Relaxed structures from a DFT study of an O vacancy holding one H in amorphous InGaZnO4 of low density (5.53 g/cm³)

They can include metastable forms and reference structures, such as a clean host or a free molecule. Learned potentials proposed many of the starting structures, and made any amorphous part.

A periodic cell (24 Ga, 1 H, 24 In, 95 O and 24 Zn atoms, charge -1), relaxed in r2SCAN:
168
Lattice="12.9385 0 0 0 12.9385 0 0 0 12.9385" pbc="T T T"
O 4.883 5.008 0.027
O 10.511 4.227 0.057
Ga 2.134 9.678 0.208
O 3.918 10.066 0.235
O 1.159 8.127 0.396
Ga 7.267 11.245 0.372
Ga 3.041 0.485 0.521
O 9.941 7.253 0.645
O 1.249 12.912 0.561
O 5.603 2.218 0.773
O 2.222 5.132 0.755
O 7.493 5.109 0.763
In 10.783 10.735 0.904
Zn 0.668 1.716 0.967
Ga 9.264 0.567 1.104
O 2.747 2.308 1.207
O 5.443 7.702 1.438
O 10.979 12.783 1.485
Zn 6.247 3.845 1.597
In 4.086 6.112 1.622
O 4.253 12.698 1.645
O 12.816 3.224 1.68
O 7.635 12.785 1.79
Zn 10.945 8.391 1.867
O 6.434 10.421 1.922
In 10.793 3.545 2.016
Ga 0.949 4.702 2.041
In 8.661 6.313 2.016
O 2.03 10.126 2.089
In 4.196 10.739 2.239
In 5.844 0.925 2.469
O 9.596 1.9 2.482
O 12.883 6.15 2.491
In 1.069 8.023 2.521
O 4.614 4.37 2.791
Ga 6.337 8.743 2.779
H 12.384 8.758 2.786
Ga 3.242 3.066 2.88
O 9.158 4.535 2.935
O 2.799 6.961 2.926
O 6.816 2.739 3.264
O 10.303 7.119 3.301
O 7.434 7.403 3.351
Zn 7.574 11.595 3.399
Zn 11.304 12.731 3.38
O 1.747 3.908 3.536
O 4.212 1.761 3.706
Ga 8.592 2.95 3.69
O 4.834 9.378 3.805
Ga 1.543 10.687 3.847
O 11.593 4.131 3.936
Ga 11.616 5.963 3.867
O 12.923 11.584 3.966
O 8.119 9.95 4.197
O 3.204 11.602 4.191
O 6.09 12.609 4.176
Zn 3.586 7.841 4.41
Zn 9.284 8.243 4.502
O 1.735 8.935 4.511
O 9.662 12.329 4.455
Ga 3.213 0.509 4.644
In 0.163 2.816 4.56
O 1.511 1.162 4.681
In 5.541 3.631 4.748
O 11.736 1.193 4.822
Zn 6.854 6.741 5.251
O 10.713 9.471 5.28
Ga 9.372 10.741 5.324
O 9.042 2.612 5.417
O 7.08 4.841 5.409
Zn 4.558 10.475 5.441
O 12.202 6.5 5.522
O 5.011 7.149 5.575
O 3.714 3.783 5.686
Zn 0.781 7.732 5.742
In 0.164 12.71 5.725
O 8.464 7.402 6.029
In 9.96 0.829 6.061
In 6.179 0.312 6.154
Zn 2.253 4.849 6.25
O 3.946 0.732 6.34
O 2.392 6.753 6.308
O 0.137 3.905 6.441
O 6.117 2.414 6.473
O 1.694 11.466 6.568
O 8.137 0.013 6.765
In 8.143 3.825 6.87
Ga 11.844 5.321 6.892
O 5.453 11.327 6.885
O 11.435 11.938 6.921
Ga 3.991 7.36 7.072
O 8.969 10.272 7.147
O 3.846 9.248 7.201
In 11.435 9.835 7.218
O 0.251 8.724 7.276
In 4.195 2.771 7.444
O 0.672 0.902 7.541
O 10.198 4.801 7.546
Ga 8.722 8.425 7.462
In 2.602 0.002 7.781
Zn 12.572 2.555 7.766
O 10.916 1.532 7.877
In 1.852 9.93 7.94
O 2.543 4.195 8.105
Zn 8.122 11.66 8.147
O 10.434 8.201 8.201
O 12.753 5.908 8.401
Ga 4.892 10.449 8.485
O 8.15 2.519 8.555
O 7.367 8.182 8.653
O 7.753 5.091 8.777
O 4.484 6.673 8.755
In 12.241 12.716 8.79
O 3.322 1.528 8.963
O 5.238 3.782 9.026
Zn 0.237 7.67 9.002
O 3.275 11.338 9.01
Ga 1.111 4.819 9.072
O 12.725 10.651 9.065
Zn 6.481 6.532 9.206
Ga 9.585 5.107 9.297
O 6.52 11.198 9.336
O 2.002 8.439 9.373
In 9.689 1.592 9.596
O 0.21 3.27 9.579
Ga 6.903 3.342 9.612
Zn 3.743 4.774 9.703
O 8.623 12.654 9.842
Ga 3.617 7.871 9.994
O 4.944 9.21 9.964
Ga 10.379 8.227 10.059
O 0.988 12.927 10.191
O 2.13 5.764 10.267
In 7.273 9.337 10.338
O 6.327 1.513 10.406
O 10.112 3.591 10.353
O 9.377 9.721 10.444
Ga 6.872 12.656 10.447
O 11.116 0.318 10.491
In 1.687 1.928 10.468
O 9.938 6.472 10.497
Zn 4.463 1.75 10.593
O 12.167 8.355 10.59
Ga 12.82 10.068 10.838
Zn 2.587 11.832 10.802
O 3.231 3.243 11.059
Zn 9.914 11.617 11.059
O 6.381 6.996 11.19
O 7.221 3.987 11.316
In 11.955 3.646 11.457
O 3.359 0.479 11.644
O 1.54 10.407 11.584
O 3.482 7.512 11.798
O 12.623 5.572 11.853
O 11.774 11.129 11.946
Zn 12.746 12.9 11.912
O 0.148 2.019 12.007
In 1.552 6.478 12.126
Ga 6.495 5.474 12.178
O 6.422 12.463 12.188
Zn 8.87 3.577 12.261
Zn 10.868 6.222 12.335
O 6.937 9.664 12.308
Zn 6.815 1.48 12.482
In 5.197 8.55 12.46
O 8.756 1.654 12.592
Zn 3.523 3.626 12.885
O 9.075 11.645 12.893

A periodic cell (24 Ga, 1 H, 24 In, 95 O and 24 Zn atoms, charge -1), relaxed in HSE06:
168
Lattice="12.9385 0 0 0 12.9385 0 0 0 12.9385" pbc="T T T"
O 10.493 4.219 0.041
O 4.862 4.987 0.042
Ga 2.151 9.66 0.2
O 3.934 10.021 0.246
O 1.179 8.114 0.391
Ga 7.269 11.217 0.358
Ga 3.053 0.485 0.519
O 1.257 0.003 0.562
O 9.93 7.227 0.663
O 5.634 2.184 0.811
O 2.21 5.146 0.759
O 7.447 5.127 0.813
Zn 0.699 1.764 0.928
In 10.779 10.727 0.892
Ga 9.253 0.556 1.136
O 2.761 2.31 1.196
O 5.428 7.67 1.431
O 10.945 12.752 1.516
O 12.794 3.283 1.56
Zn 6.235 3.824 1.618
In 4.084 6.085 1.639
O 4.256 12.682 1.644
O 7.628 12.765 1.795
Zn 10.94 8.382 1.864
O 6.44 10.39 1.908
In 10.792 3.543 1.995
Ga 0.931 4.704 2.041
In 8.657 6.306 2.029
O 2.036 10.13 2.075
In 4.192 10.731 2.225
In 5.842 0.908 2.487
O 9.597 1.915 2.48
O 12.905 6.166 2.513
In 1.082 8.022 2.507
O 4.607 4.356 2.811
Ga 6.309 8.713 2.756
H 12.41 8.767 2.784
Ga 3.244 3.051 2.877
O 9.178 4.536 2.935
O 2.809 6.965 2.918
O 6.821 2.729 3.297
O 10.305 7.112 3.311
O 7.423 7.4 3.343
Zn 7.537 11.55 3.383
Zn 11.318 12.707 3.401
O 1.723 3.858 3.505
O 4.195 1.737 3.701
Ga 8.601 2.96 3.691
O 4.828 9.384 3.784
Ga 1.542 10.683 3.832
O 11.639 4.125 3.881
Ga 11.624 5.959 3.864
O 0 11.591 3.982
O 8.16 9.953 4.19
O 3.192 11.603 4.191
O 6.091 12.601 4.18
Zn 3.577 7.842 4.413
Zn 9.296 8.242 4.513
O 1.721 8.933 4.489
O 9.692 12.338 4.496
In 0.161 2.814 4.605
Ga 3.197 0.504 4.657
O 1.503 1.165 4.724
O 11.746 1.194 4.839
In 5.558 3.614 4.766
Zn 6.861 6.742 5.252
O 10.719 9.472 5.295
Ga 9.387 10.745 5.326
O 9.05 2.645 5.421
Zn 4.544 10.491 5.43
O 7.061 4.84 5.454
O 12.203 6.481 5.522
O 5.024 7.186 5.581
O 3.735 3.765 5.689
Zn 0.775 7.735 5.74
In 0.158 12.706 5.742
In 9.949 0.855 6.046
O 8.458 7.424 6.04
In 6.178 0.307 6.146
O 3.941 0.721 6.345
Zn 2.347 4.9 6.257
O 2.423 6.79 6.283
O 6.101 2.392 6.475
O 0.083 3.886 6.458
O 1.69 11.476 6.585
O 8.13 0.056 6.767
In 8.159 3.839 6.884
Ga 11.837 5.32 6.901
O 5.462 11.333 6.873
O 11.464 11.913 6.947
Ga 4.011 7.401 7.074
O 8.947 10.29 7.135
O 3.839 9.277 7.193
In 11.453 9.83 7.21
O 0.263 8.735 7.272
In 4.202 2.758 7.446
Ga 8.721 8.451 7.463
O 0.66 0.889 7.566
O 10.186 4.821 7.56
In 2.594 0.009 7.776
Zn 12.554 2.539 7.779
O 10.898 1.521 7.852
In 1.848 9.945 7.947
O 2.542 4.21 8.091
Zn 8.123 11.689 8.131
O 10.432 8.242 8.203
O 12.765 5.921 8.387
Ga 4.887 10.473 8.469
O 8.151 2.545 8.567
O 4.487 6.693 8.746
O 7.399 8.188 8.686
O 7.746 5.092 8.797
In 12.254 12.69 8.798
O 3.305 1.536 8.95
O 5.227 3.761 9.037
Zn 0.238 7.685 9.003
O 3.276 11.355 9.001
Ga 1.106 4.822 9.06
O 12.768 10.647 9.078
Zn 6.493 6.553 9.236
Ga 9.574 5.103 9.311
O 6.516 11.225 9.325
O 2.014 8.443 9.354
In 9.697 1.586 9.559
O 0.209 3.282 9.574
Ga 6.896 3.35 9.626
Zn 3.733 4.779 9.688
O 8.618 12.673 9.835
O 4.957 9.223 9.927
Ga 3.628 7.895 9.981
Ga 10.371 8.242 10.055
O 0.994 12.933 10.2
O 10.126 3.576 10.346
O 2.115 5.754 10.27
In 7.267 9.389 10.323
O 6.317 1.518 10.425
In 1.668 1.933 10.442
O 9.368 9.731 10.443
Ga 6.875 12.675 10.439
O 11.11 0.308 10.455
O 9.943 6.482 10.484
Zn 4.446 1.75 10.582
O 12.157 8.372 10.584
Ga 12.827 10.073 10.849
Zn 2.59 11.837 10.798
O 3.199 3.233 11.046
Zn 9.91 11.63 11.061
O 6.349 6.961 11.216
O 7.23 3.989 11.329
In 11.963 3.658 11.469
O 1.546 10.411 11.597
O 3.381 0.466 11.65
O 3.476 7.524 11.773
O 12.618 5.576 11.859
O 11.781 11.139 11.947
Zn 12.77 12.896 11.918
O 0.14 2.021 11.973
In 1.549 6.474 12.119
Zn 8.889 3.52 12.222
Ga 6.484 5.45 12.21
O 6.437 12.436 12.174
Zn 10.842 6.212 12.325
O 6.919 9.643 12.29
Zn 6.815 1.439 12.503
In 5.204 8.509 12.46
O 8.753 1.624 12.617
Zn 3.458 3.658 12.863
O 9.071 11.614 12.894

A periodic cell (24 Ga, 24 In, 96 O and 24 Zn atoms), relaxed in r2SCAN:
168
Lattice="12.9385 0 0 0 12.9385 0 0 0 12.9385" pbc="T T T"
O 10.388 4.253 0.022
Zn 3.952 3.119 0.083
O 1.139 8.072 0.236
O 4.016 9.826 0.227
O 9.252 11.431 0.167
Ga 7.385 11.121 0.443
O 1.056 0.062 0.567
Ga 2.885 0.287 0.608
O 9.612 7.191 0.617
O 2.115 5.188 0.748
O 5.593 2.182 0.783
O 7.485 4.895 0.751
O 5.78 6.903 0.814
Zn 0.709 1.932 0.856
In 11.214 10.971 0.971
Ga 9.251 0.62 1.174
O 2.707 2.187 1.301
In 3.993 6.001 1.327
O 12.75 3.469 1.43
O 11.003 12.926 1.558
Zn 6.322 3.752 1.721
Zn 10.869 8.009 1.702
O 4.175 12.585 1.718
O 6.379 10.288 1.811
O 7.646 12.808 1.832
O 12.032 9.389 1.908
In 10.733 3.587 1.956
Ga 0.877 4.836 2.053
In 8.374 6.313 2.085
O 2.07 10.283 2.086
In 4.172 10.572 2.188
In 1.135 8.322 2.317
In 5.735 0.841 2.487
O 9.604 1.929 2.564
O 4.562 4.34 2.589
O 0.051 6.415 2.584
O 3.067 7.347 2.588
Ga 3.174 3.087 2.913
O 9.107 4.556 2.944
O 6.82 2.667 3.299
O 10.274 7.015 3.29
O 7.173 7.46 3.32
Ga 6.736 9.235 3.297
Zn 11.29 0.033 3.456
O 1.683 3.983 3.52
O 4.183 1.789 3.72
Zn 7.849 12.129 3.67
Ga 8.591 3.004 3.778
O 11.678 4.155 3.788
Ga 11.68 5.95 3.828
Ga 1.448 10.834 3.754
O 4.932 9.487 3.913
O 12.877 11.819 3.924
O 8.042 10.211 4.125
Zn 4 7.651 4.156
O 1.214 9.049 4.285
O 3.112 11.679 4.306
O 6.141 12.765 4.281
O 9.66 12.325 4.515
Ga 3.171 0.577 4.704
In 0.15 2.883 4.668
O 1.482 1.268 4.771
In 5.589 3.592 4.76
O 11.675 1.292 4.94
Zn 10.154 7.832 5.023
Zn 7.003 6.705 5.178
O 7.184 4.795 5.307
O 10.874 9.558 5.31
Ga 9.406 10.641 5.282
O 9.012 2.596 5.492
O 11.948 6.622 5.547
Zn 4.404 10.615 5.476
O 3.769 3.83 5.577
O 5.145 7.105 5.564
Zn 0.705 7.846 5.66
In 0.122 12.78 5.771
O 2.455 6.97 5.998
O 8.575 7.456 5.973
Zn 2.521 5.109 6.08
In 9.934 0.831 6.19
In 6.114 0.414 6.282
O 3.906 0.857 6.394
O 12.755 3.918 6.45
O 6.075 2.532 6.605
O 1.599 11.534 6.634
O 8.086 0.067 6.823
In 8.063 3.781 6.938
Ga 4.019 7.511 6.943
O 5.413 11.429 6.898
Ga 11.728 5.383 6.954
O 11.366 12.018 6.954
O 3.819 9.365 7.102
O 8.958 10.281 7.093
O 0.236 8.772 7.257
In 11.447 9.938 7.327
In 4.103 2.944 7.521
Ga 8.7 8.446 7.456
O 0.59 0.979 7.603
O 10.081 4.885 7.582
In 2.539 0.078 7.791
Zn 12.428 2.616 7.812
O 2.403 4.208 7.778
In 1.851 9.96 7.931
O 10.826 1.535 8.02
O 10.435 8.22 8.149
Zn 8.138 11.672 8.153
O 12.808 5.949 8.351
Ga 4.88 10.526 8.462
O 4.465 6.776 8.581
O 7.313 8.168 8.56
O 8.045 2.49 8.668
O 7.636 5.061 8.724
In 12.175 12.778 8.844
Ga 1.204 4.843 8.948
O 3.241 1.589 8.998
Zn 0.216 7.7 8.954
O 3.249 11.386 8.97
Zn 6.376 6.498 9.106
O 12.652 10.698 9.067
O 5.08 3.85 9.204
Ga 9.439 5.104 9.32
O 2.021 8.375 9.264
O 6.528 11.207 9.314
O 0.185 3.38 9.543
In 9.6 1.597 9.739
Ga 6.773 3.342 9.68
Ga 3.668 7.876 9.873
O 4.932 9.262 9.891
O 8.628 12.613 9.905
Ga 10.36 8.232 10.011
O 0.97 0.001 10.21
O 10.05 3.622 10.338
O 2.201 5.581 10.306
In 7.251 9.305 10.252
O 9.371 9.743 10.346
In 1.548 1.988 10.386
O 6.236 1.439 10.489
Zn 3.879 4.601 10.529
O 9.796 6.523 10.46
O 12.143 8.355 10.537
Ga 6.87 12.604 10.484
O 11.072 0.301 10.594
Zn 4.343 1.474 10.639
Ga 12.825 10.045 10.809
Zn 2.561 11.821 10.77
O 6.333 6.986 11.045
Zn 9.888 11.551 11.147
O 3.138 2.918 11.302
O 7.155 4.07 11.314
In 11.867 3.708 11.429
O 1.603 10.293 11.401
O 3.381 7.656 11.709
O 3.474 0.175 11.806
O 12.414 5.66 11.793
Zn 12.71 0.04 11.89
O 0.052 2.079 11.936
O 11.832 11.108 11.939
In 1.395 6.335 12.057
O 7.076 9.628 12.238
Ga 6.375 5.578 12.281
Zn 10.591 6.181 12.278
O 6.6 12.381 12.259
Zn 8.683 3.625 12.376
O 4.621 4.875 12.419
Zn 6.821 1.395 12.504
In 5.406 8.453 12.464
Ga 2.456 9.169 12.536
O 8.755 1.652 12.634

A periodic cell (24 Ga, 1 H, 24 In, 95 O and 24 Zn atoms, charge +1), relaxed in r2SCAN:
168
Lattice="12.9385 0 0 0 12.9385 0 0 0 12.9385" pbc="T T T"
O 10.41 4.313 0.146
O 4.831 4.971 0.065
O 9.216 11.027 0.102
O 1.082 8.064 0.31
O 4.026 9.865 0.509
Ga 7.398 11.186 0.487
Ga 3.003 0.456 0.625
O 9.66 7.418 0.579
O 5.626 2.088 0.846
O 7.473 5.009 0.815
O 2.224 5.188 0.83
O 1.142 12.889 0.782
Zn 0.592 1.766 1.025
Ga 9.391 0.718 1.253
O 2.701 2.275 1.253
O 12.781 3.423 1.419
In 12.647 11.305 1.447
O 11.164 0.132 1.454
O 5.625 7.512 1.454
Zn 6.199 3.75 1.634
In 4.071 6.097 1.68
O 1.702 10.173 1.725
O 4.218 12.607 1.696
O 7.796 12.8 1.776
In 8.525 6.346 2.019
O 6.799 10.361 2.03
In 10.823 3.657 2.087
Ga 0.9 4.777 2.091
In 1.109 8.153 2.394
In 3.653 10.741 2.446
In 5.858 0.809 2.535
O 12.929 6.313 2.539
H 10.715 7.694 2.468
O 9.656 2.02 2.629
Ga 6.284 8.758 2.724
O 4.599 4.36 2.825
Ga 3.235 3.034 2.921
O 2.908 7.233 2.936
O 9.23 4.694 3.062
O 6.878 2.713 3.287
O 10.375 7.264 3.274
Zn 11.121 0.214 3.412
O 7.523 7.55 3.414
Zn 7.787 11.619 3.414
O 1.737 3.916 3.524
O 4.279 1.782 3.754
Ga 8.597 3.115 3.825
O 4.837 9.364 3.781
Ga 11.976 10.014 3.811
O 12.61 11.777 3.801
O 11.783 4.222 3.884
Ga 11.703 6.054 3.931
O 0.398 8.79 4.203
O 3.47 11.68 4.324
O 6.245 12.588 4.274
Zn 9.158 8.5 4.445
O 9.608 12.477 4.445
Zn 3.907 7.678 4.462
O 8.064 10.121 4.602
Ga 3.293 0.513 4.723
O 1.583 1.184 4.674
In 0.269 2.894 4.754
In 5.604 3.579 4.758
O 11.804 1.33 4.94
O 10.754 9.747 5.209
Zn 5.046 10.826 5.166
Zn 7.079 6.654 5.283
O 7.234 4.74 5.358
O 9.084 2.618 5.514
O 12.077 6.517 5.642
Ga 9.281 11.054 5.621
In 0.253 12.684 5.615
O 3.81 3.808 5.722
O 5.227 6.991 5.683
Zn 0.709 7.712 5.768
O 8.697 7.394 5.97
O 2.575 7.025 6.126
In 10.084 0.901 6.156
In 6.366 0.334 6.256
Zn 2.643 5.133 6.309
O 4.003 0.782 6.438
O 6.217 2.403 6.538
O 0.019 3.902 6.583
O 1.653 11.503 6.669
O 11.466 11.965 6.839
O 8.368 12.666 6.754
O 5.661 11.378 6.898
In 8.143 3.756 6.986
Ga 11.788 5.325 7.003
Ga 4.214 7.429 7.14
O 0.329 8.824 7.285
O 4.092 9.258 7.252
In 11.471 9.881 7.35
O 9.207 10.176 7.362
O 0.658 0.932 7.513
In 4.221 2.738 7.481
Ga 8.853 8.298 7.495
O 10.184 4.726 7.67
In 2.583 0.036 7.821
In 2.106 9.87 7.777
Zn 12.542 2.546 7.875
O 10.915 1.473 8.057
O 2.598 4.297 8.073
O 10.568 8.075 8.216
Zn 8.33 11.594 8.345
O 12.807 5.973 8.421
Ga 5.021 10.489 8.457
O 7.449 8.034 8.629
O 8.148 2.357 8.653
O 4.549 6.652 8.812
In 12.242 12.711 8.762
O 7.767 4.952 8.862
O 3.319 1.543 9.033
Zn 0.345 7.733 8.991
O 3.393 11.351 8.975
O 5.26 3.731 9.059
Ga 1.133 4.836 9.054
Zn 6.523 6.406 9.247
O 2.151 8.394 9.221
O 12.359 10.664 9.217
Ga 9.593 4.979 9.412
O 6.647 11.119 9.373
O 0.234 3.32 9.649
Ga 6.883 3.194 9.691
In 9.694 1.513 9.784
Zn 3.77 4.727 9.758
Ga 3.699 7.905 10.023
O 5.046 9.213 10.004
O 8.712 12.54 10.048
Ga 10.531 8.044 10.057
O 1.018 12.913 10.134
O 2.161 5.732 10.312
In 7.262 9.197 10.309
O 6.303 1.382 10.499
In 1.692 1.945 10.46
O 10.125 3.493 10.493
Ga 6.925 12.552 10.537
O 11.159 0.233 10.611
O 9.975 6.354 10.563
O 12.292 8.301 10.628
Zn 4.443 1.666 10.71
O 9.408 9.333 10.744
Zn 2.619 11.818 10.742
Ga 12.845 10.057 10.913
O 3.255 3.215 11.11
O 6.352 6.891 11.226
O 7.185 3.871 11.386
O 1.685 10.29 11.433
Zn 10.113 11.691 11.479
In 11.97 3.654 11.61
O 3.259 0.437 11.742
Zn 12.753 0.034 11.816
O 3.405 7.707 11.85
O 0.198 1.994 12.024
O 12.533 5.589 11.967
In 1.485 6.411 12.12
Ga 6.458 5.367 12.227
O 12.059 11.127 12.223
Zn 8.844 3.536 12.336
O 6.518 12.328 12.279
O 7.103 9.477 12.362
Zn 10.762 6.238 12.454
In 5.293 8.46 12.541
Zn 6.868 1.359 12.585
O 8.827 1.581 12.625
Zn 9.185 9.093 12.747
Zn 3.412 3.644 12.933
Ga 2.328 9.41 12.906

A periodic cell (24 Ga, 1 H, 24 In, 95 O and 24 Zn atoms, charge +1), relaxed in HSE06:
168
Lattice="12.9385 0 0 0 12.9385 0 0 0 12.9385" pbc="T T T"
O 10.413 4.298 0.144
O 4.821 4.953 0.077
O 9.208 11.002 0.085
O 1.116 8.042 0.306
O 4.039 9.852 0.506
Ga 7.403 11.17 0.479
Ga 2.976 0.437 0.623
O 9.657 7.402 0.594
O 7.447 5.02 0.837
O 2.217 5.176 0.834
O 1.113 12.874 0.763
O 5.643 2.069 0.874
Zn 0.593 1.766 1.013
Ga 9.378 0.725 1.293
O 2.695 2.258 1.258
O 12.77 3.41 1.445
In 12.584 11.25 1.418
O 11.135 0.114 1.479
O 5.601 7.5 1.46
Zn 6.198 3.737 1.654
In 4.071 6.069 1.692
O 1.724 10.143 1.719
O 4.198 12.598 1.693
O 7.785 12.791 1.782
In 8.518 6.34 2.021
O 6.823 10.332 2.014
In 10.816 3.665 2.088
Ga 0.894 4.763 2.095
H 10.702 7.676 2.443
In 1.138 8.139 2.382
In 3.639 10.739 2.438
In 5.834 0.799 2.546
O 0.011 6.312 2.537
O 9.648 2.045 2.633
Ga 6.274 8.747 2.713
O 4.59 4.344 2.834
Ga 3.23 3.021 2.923
O 2.918 7.208 2.935
O 9.224 4.698 3.059
O 6.874 2.714 3.315
O 10.393 7.271 3.269
Zn 11.163 0.178 3.432
O 7.52 7.545 3.399
Zn 7.767 11.602 3.407
O 1.731 3.897 3.522
O 4.263 1.771 3.759
Ga 8.596 3.121 3.83
O 4.832 9.374 3.761
Ga 12.035 10.04 3.821
O 11.789 4.24 3.868
Ga 11.723 6.069 3.924
O 12.646 11.791 3.87
O 0.408 8.767 4.177
O 3.461 11.69 4.311
O 6.241 12.589 4.268
Zn 9.172 8.495 4.437
Zn 3.906 7.69 4.458
O 9.631 12.492 4.467
O 8.11 10.129 4.586
Ga 3.274 0.514 4.736
O 1.574 1.203 4.719
In 0.253 2.902 4.752
In 5.611 3.567 4.775
O 11.803 1.343 4.955
O 10.792 9.755 5.196
Zn 5.011 10.83 5.17
Zn 7.081 6.658 5.285
O 7.212 4.743 5.393
O 9.081 2.639 5.522
O 12.093 6.506 5.638
Ga 9.329 11.05 5.6
O 3.841 3.817 5.747
O 5.234 7.03 5.684
In 0.249 12.707 5.657
Zn 0.711 7.717 5.767
O 8.689 7.421 5.971
In 10.074 0.918 6.144
O 2.589 7.031 6.125
In 6.373 0.33 6.24
Zn 2.67 5.141 6.325
O 3.99 0.785 6.444
O 6.212 2.382 6.54
O 12.936 3.892 6.577
O 1.657 11.519 6.684
O 8.361 12.704 6.752
O 5.657 11.393 6.891
O 11.472 11.964 6.862
In 8.138 3.759 6.995
Ga 11.79 5.324 7.002
Ga 4.219 7.458 7.134
O 4.08 9.284 7.232
O 0.338 8.845 7.275
O 9.218 10.196 7.341
In 11.483 9.892 7.35
O 0.654 0.923 7.548
In 4.232 2.729 7.485
Ga 8.854 8.324 7.49
O 10.185 4.738 7.674
In 2.584 0.044 7.825
In 2.109 9.884 7.773
Zn 12.541 2.543 7.876
O 10.912 1.466 8.041
O 2.593 4.299 8.079
O 10.567 8.107 8.209
Zn 8.329 11.614 8.321
O 12.824 5.981 8.404
Ga 5.017 10.509 8.445
O 7.47 8.049 8.639
O 8.149 2.382 8.665
O 4.551 6.673 8.797
In 12.24 12.71 8.775
O 7.765 4.957 8.863
O 3.306 1.551 9.028
Zn 0.353 7.745 8.981
O 3.392 11.365 8.97
O 5.255 3.715 9.068
Ga 1.132 4.842 9.056
O 2.162 8.41 9.205
O 12.368 10.672 9.216
Zn 6.531 6.427 9.257
Ga 9.585 4.971 9.411
O 6.653 11.14 9.363
O 0.236 3.327 9.646
Ga 6.879 3.198 9.705
In 9.703 1.516 9.752
Zn 3.759 4.715 9.756
Ga 3.71 7.925 10.006
Ga 10.526 8.04 10.043
O 5.058 9.227 9.956
O 8.719 12.56 10.033
O 1.015 12.926 10.148
O 2.154 5.73 10.32
In 7.25 9.227 10.295
O 6.299 1.385 10.513
In 1.68 1.951 10.452
O 10.132 3.483 10.487
O 9.996 6.345 10.55
Ga 6.939 12.566 10.527
O 11.159 0.252 10.605
O 12.284 8.311 10.61
Zn 4.428 1.652 10.703
O 9.385 9.3 10.733
Zn 2.61 11.816 10.741
Ga 12.845 10.057 10.906
O 3.236 3.202 11.113
O 6.326 6.87 11.239
O 7.197 3.882 11.39
O 1.678 10.288 11.442
Zn 10.113 11.72 11.491
In 11.966 3.658 11.6
O 3.263 0.423 11.75
Zn 12.762 0.04 11.821
O 3.419 7.724 11.825
O 0.196 2.016 12.016
O 12.539 5.575 11.977
In 1.487 6.393 12.125
Ga 6.447 5.354 12.243
O 12.047 11.127 12.203
Zn 8.855 3.505 12.325
O 7.084 9.461 12.341
O 6.539 12.309 12.263
Zn 10.753 6.221 12.449
Zn 6.868 1.323 12.607
In 5.294 8.438 12.552
O 8.819 1.571 12.661
Zn 9.166 9.067 12.724
Zn 3.393 3.635 12.933
Ga 2.344 9.4 12.899
